Relaxed structures: P-62m CaP(10-10) on Cmcm Ta3N5(001)

2 cells of CaP(10-10) on 4 of Ta3N5(001), with [0001] along [1-10]; the film is strained by −4.0% and −5.0% in the plane and +3.3% along its normal. The learned potential PET-MAD placed the film on the substrate, for up to three pairs of terminations. DFT then relaxed up to 6 Å on each side of the interface, with the rest of the substrate held and the rest of the film rigid, and the same atoms of each slab alone.

The interface (48 Ca, 100 N, 48 P and 60 Ta atoms), relaxed in r2SCAN+rVV10:
256
Lattice="-1.937 5.1202 0 -13.5591 -5.1202 0 0 0 64.8" pbc="T T F"
N -11.625 -3.101 6.78
N -9.688 2.02 6.78
N -5.814 2.02 6.78
N -1.94 2.02 6.78
Ta -13.562 -3.659 7.045
Ta -11.625 1.461 7.045
Ta -7.751 1.461 7.045
Ta -3.877 1.461 7.045
N -11.624 -0.303 7.502
N -7.75 -0.303 7.502
N -3.876 -0.303 7.502
N -1.939 4.817 7.502
Ta -11.623 -1.88 8.605
Ta -7.749 -1.88 8.605
Ta -5.812 3.241 8.605
Ta -1.938 3.241 8.605
N -13.56 -2.613 8.715
N -9.686 -2.613 8.715
N -7.749 2.507 8.715
N -3.875 2.507 8.715
N -11.621 -0.463 10.113
N -7.747 -0.463 10.113
N -3.873 -0.463 10.113
N -1.935 4.658 10.113
N -11.623 -3.133 10.517
N -9.686 1.987 10.517
N -5.812 1.987 10.517
N -1.938 1.987 10.517
Ta -13.557 -3.74 10.714
Ta -11.62 1.381 10.714
Ta -7.745 1.38 10.714
Ta -3.872 1.381 10.714
Ta -11.622 -1.369 11.927
Ta -7.748 -1.369 11.927
Ta -3.874 -1.369 11.927
Ta -1.937 3.752 11.927
N -13.559 -1.963 12.067
N -9.685 -1.963 12.067
N -5.811 -1.963 12.067
N -3.874 3.158 12.067
N -13.559 -4.639 12.534
N -11.622 0.482 12.534
N -7.748 0.482 12.534
N -3.874 0.482 12.534
Ta -13.559 -3.104 13.878
Ta -9.685 -3.104 13.878
N -11.622 -2.426 13.878
N -7.748 -2.426 13.878
Ta -7.748 2.016 13.878
Ta -3.874 2.016 13.878
N -5.811 2.694 13.878
N -1.937 2.694 13.878
N -13.559 -4.639 15.222
N -11.622 0.482 15.222
N -7.748 0.482 15.222
N -3.874 0.482 15.222
N -13.559 -1.963 15.69
N -9.685 -1.963 15.69
N -5.811 -1.963 15.69
N -3.874 3.158 15.69
Ta -11.622 -1.369 15.83
Ta -7.748 -1.369 15.83
Ta -3.874 -1.369 15.83
Ta -1.937 3.752 15.83
Ta -13.559 -3.752 17.063
Ta -11.622 1.368 17.063
Ta -7.748 1.368 17.063
Ta -3.874 1.368 17.063
N -11.622 -3.158 17.203
N -9.685 1.963 17.203
N -5.811 1.963 17.203
N -1.937 1.963 17.203
N -11.622 -0.482 17.67
N -7.748 -0.482 17.67
N -3.874 -0.482 17.67
N -1.937 4.639 17.67
N -13.559 -2.694 19.014
N -9.685 -2.694 19.014
Ta -11.622 -2.016 19.014
Ta -7.748 -2.016 19.014
N -7.748 2.426 19.014
N -3.874 2.426 19.014
Ta -5.811 3.104 19.014
Ta -1.937 3.104 19.014
N -11.622 -0.482 20.358
N -7.748 -0.482 20.358
N -3.874 -0.482 20.358
N -1.937 4.639 20.358
N -11.622 -3.158 20.826
N -9.685 1.963 20.826
N -5.811 1.963 20.826
N -1.937 1.963 20.826
Ta -13.559 -3.752 20.966
Ta -11.622 1.368 20.966
Ta -7.748 1.368 20.966
Ta -3.874 1.368 20.966
Ta -11.622 -1.369 22.199
Ta -7.748 -1.369 22.199
Ta -3.874 -1.369 22.199
Ta -1.937 3.752 22.199
N -13.559 -1.963 22.339
N -9.685 -1.963 22.339
N -5.811 -1.963 22.339
N -3.874 3.158 22.339
N -13.559 -4.639 22.806
N -11.622 0.482 22.806
N -7.748 0.482 22.806
N -3.874 0.482 22.806
Ta -13.559 -3.104 24.15
Ta -9.685 -3.104 24.15
N -11.622 -2.426 24.15
N -7.748 -2.426 24.15
Ta -7.748 2.016 24.15
Ta -3.874 2.016 24.15
N -5.811 2.694 24.15
N -1.937 2.694 24.15
N -13.559 -4.639 25.494
N -11.622 0.482 25.494
N -7.748 0.482 25.494
N -3.874 0.482 25.494
N -13.559 -1.963 25.962
N -9.685 -1.963 25.962
N -5.811 -1.963 25.962
N -3.874 3.158 25.962
Ta -11.622 -1.369 26.102
Ta -7.748 -1.369 26.102
Ta -3.874 -1.369 26.102
Ta -1.937 3.752 26.102
Ta -13.534 -3.647 27.278
Ta -11.622 1.342 27.337
Ta -3.868 1.392 27.321
Ta -7.743 1.454 27.255
N -11.594 -3.206 27.366
N -5.789 1.957 27.388
N -9.705 2.054 27.431
N -1.98 2.088 27.477
N -11.567 -0.516 27.93
N -3.775 -0.472 27.918
N -7.755 -0.331 28.247
N -1.958 4.814 28.264
N -7.741 2.521 29.038
N -13.536 -2.601 29.073
N -9.676 -2.804 29.341
Ta -5.869 3.187 29.304
Ta -11.625 -2.055 29.383
N -3.962 2.348 29.416
Ta -7.743 -2.231 29.502
Ta -1.925 2.827 29.58
Ta -13.504 -4.523 30.113
Ta -7.705 0.667 30.119
N -4.32 -0.644 30.632
N -11.767 -3.823 30.732
N -11.652 -0.802 30.745
N -1.713 1.282 30.747
N -9.453 1.257 30.774
N -6.155 1.567 30.922
N -7.535 -1.032 31.02
Ta -11.677 1.042 31.045
Ta -4.233 1.18 31.102
N -1.754 4.065 31.102
Ca -5.36 -1.881 32.487
Ca -8.799 -0.302 32.887
Ca -1.708 2.384 32.87
Ca -14.188 0.475 33.076
P -4.397 3.037 33.125
P -10.254 -2.635 33.208
P -3.33 -0.005 33.235
P -11.463 0.416 33.431
P -6.943 -0.778 35.137
P -7.713 1.33 35.077
P -13.715 -3.418 35.273
P -14.49 -1.335 35.317
Ca -4.917 1.157 35.291
Ca -8.449 -3.088 35.393
Ca -11.682 -1.496 35.429
Ca -1.712 -0.613 35.4
Ca -5.368 -1.948 37.327
Ca -12.103 -4.533 37.412
P -10.117 -2.549 37.614
Ca -8.438 -0.186 37.64
P -3.38 0.004 37.597
P -11.239 0.443 37.602
P -4.518 2.985 37.604
Ca -1.713 2.325 37.712
Ca -11.862 -1.495 39.693
Ca -5.082 1.065 39.693
P -13.509 -3.832 39.824
P -6.73 -1.272 39.824
P -14.656 -0.846 39.824
P -7.876 1.714 39.824
Ca -8.731 -3.232 39.975
Ca -1.951 -0.672 39.975
Ca -11.896 -4.453 42.101
P -10.337 -2.11 42.101
Ca -5.117 -1.893 42.101
Ca -8.252 -0.144 42.102
P -11.084 -0.008 42.101
P -3.558 0.45 42.101
Ca -1.473 2.416 42.102
P -4.305 2.552 42.101
Ca -8.73 -3.233 44.227
Ca -1.951 -0.673 44.227
P -13.51 -3.83 44.376
P -6.731 -1.27 44.376
P -14.656 -0.845 44.38
P -7.877 1.716 44.38
Ca -11.861 -1.494 44.507
Ca -5.082 1.066 44.507
Ca -8.472 -0.215 46.513
Ca -1.693 2.345 46.513
P -10.119 -2.552 46.645
P -3.34 0.008 46.645
P -11.266 0.434 46.644
P -4.487 2.994 46.644
Ca -12.12 -4.512 46.795
Ca -5.341 -1.952 46.795
P -13.727 -3.39 48.921
Ca -8.506 -3.173 48.921
Ca -11.642 -1.424 48.922
P -14.474 -1.288 48.921
P -6.947 -0.83 48.921
Ca -1.727 -0.613 48.921
Ca -4.863 1.136 48.922
P -7.694 1.272 48.921
Ca -12.12 -4.513 51.048
Ca -5.34 -1.953 51.048
P -10.12 -2.55 51.197
P -3.341 0.01 51.197
P -11.266 0.435 51.2
P -4.487 2.996 51.2
Ca -8.472 -0.214 51.328
Ca -1.692 2.346 51.328
Ca -11.862 -1.495 53.333
Ca -5.082 1.065 53.333
P -13.509 -3.832 53.465
P -6.73 -1.272 53.465
P -14.656 -0.846 53.465
P -7.876 1.714 53.465
Ca -8.726 -3.235 53.607
Ca -1.947 -0.675 53.607
Ca -11.905 -4.436 55.709
Ca -5.125 -1.876 55.709
Ca -8.227 -0.123 55.749
Ca -1.448 2.437 55.749
P -10.304 -2.099 55.781
P -11.095 -0.016 55.783
P -3.524 0.461 55.781
P -4.315 2.544 55.783
Ca -8.607 -3.193 57.771
Ca -1.827 -0.633 57.771
P -13.49 -3.857 58
Ca -12.058 -1.575 58.034
P -6.71 -1.297 58
P -14.637 -0.796 57.991
Ca -5.278 0.985 58.034
P -7.858 1.764 57.991

The strained slab of P-62m CaP(10-10) alone (48 Ca and 48 P atoms), relaxed in r2SCAN+rVV10:
96
Lattice="-1.937 5.1202 0 -13.5591 -5.1202 0 0 0 38.4" pbc="T T F"
P -10.066 -2.548 6.704
Ca -8.638 -0.277 6.691
P -3.286 0.013 6.705
P -11.215 0.474 6.711
Ca -1.858 2.284 6.692
P -4.434 3.037 6.71
Ca -11.933 -4.446 6.975
Ca -5.153 -1.885 6.974
P -13.668 -3.365 8.941
Ca -11.579 -1.388 8.947
P -14.455 -1.286 8.94
P -6.888 -0.805 8.94
Ca -4.799 1.172 8.947
P -7.676 1.274 8.939
Ca -8.495 -3.149 8.986
Ca -1.715 -0.589 8.986
Ca -12.08 -4.505 11.088
Ca -5.301 -1.945 11.088
P -10.102 -2.535 11.261
P -3.323 0.025 11.261
P -11.231 0.449 11.264
P -4.452 3.01 11.264
Ca -8.446 -0.206 11.378
Ca -1.667 2.354 11.378
Ca -11.83 -1.482 13.371
Ca -5.05 1.078 13.371
P -13.477 -3.819 13.502
P -6.697 -1.259 13.502
P -14.624 -0.833 13.502
P -7.844 1.727 13.502
Ca -8.698 -3.219 13.653
Ca -1.919 -0.659 13.653
Ca -11.864 -4.44 15.779
P -10.305 -2.098 15.779
Ca -5.084 -1.88 15.779
Ca -8.22 -0.131 15.78
P -11.052 0.005 15.779
P -3.525 0.463 15.779
Ca -1.441 2.429 15.78
P -4.272 2.565 15.779
Ca -8.698 -3.221 17.906
Ca -1.918 -0.66 17.906
P -13.478 -3.817 18.055
P -6.698 -1.257 18.055
P -14.624 -0.832 18.058
P -7.844 1.728 18.058
Ca -11.829 -1.481 18.186
Ca -5.05 1.079 18.186
Ca -8.44 -0.202 20.191
Ca -1.66 2.358 20.191
P -10.087 -2.539 20.323
P -3.307 0.021 20.323
P -11.234 0.447 20.322
P -4.454 3.007 20.322
Ca -12.088 -4.499 20.473
Ca -5.309 -1.939 20.473
P -13.695 -3.378 22.6
Ca -8.474 -3.16 22.599
Ca -11.61 -1.411 22.601
P -14.442 -1.275 22.599
P -6.915 -0.817 22.6
Ca -1.694 -0.6 22.599
Ca -4.83 1.149 22.601
P -7.662 1.285 22.599
Ca -12.088 -4.501 24.726
Ca -5.308 -1.941 24.726
P -10.088 -2.537 24.875
P -3.308 0.023 24.875
P -11.234 0.448 24.878
P -4.455 3.008 24.878
Ca -8.439 -0.201 25.006
Ca -1.66 2.359 25.006
Ca -11.83 -1.482 27.012
Ca -5.05 1.078 27.012
P -13.477 -3.819 27.143
P -6.697 -1.259 27.143
P -14.624 -0.833 27.143
P -7.844 1.727 27.143
Ca -8.694 -3.222 27.285
Ca -1.914 -0.662 27.285
Ca -11.872 -4.424 29.387
Ca -5.093 -1.864 29.387
Ca -8.195 -0.11 29.427
Ca -1.415 2.45 29.427
P -10.272 -2.086 29.459
P -11.062 -0.003 29.461
P -3.492 0.474 29.459
P -4.283 2.557 29.461
Ca -8.575 -3.18 31.45
Ca -1.795 -0.62 31.45
P -13.457 -3.844 31.678
Ca -12.025 -1.562 31.712
P -6.678 -1.284 31.678
P -14.605 -0.784 31.669
Ca -5.246 0.998 31.712
P -7.825 1.777 31.669
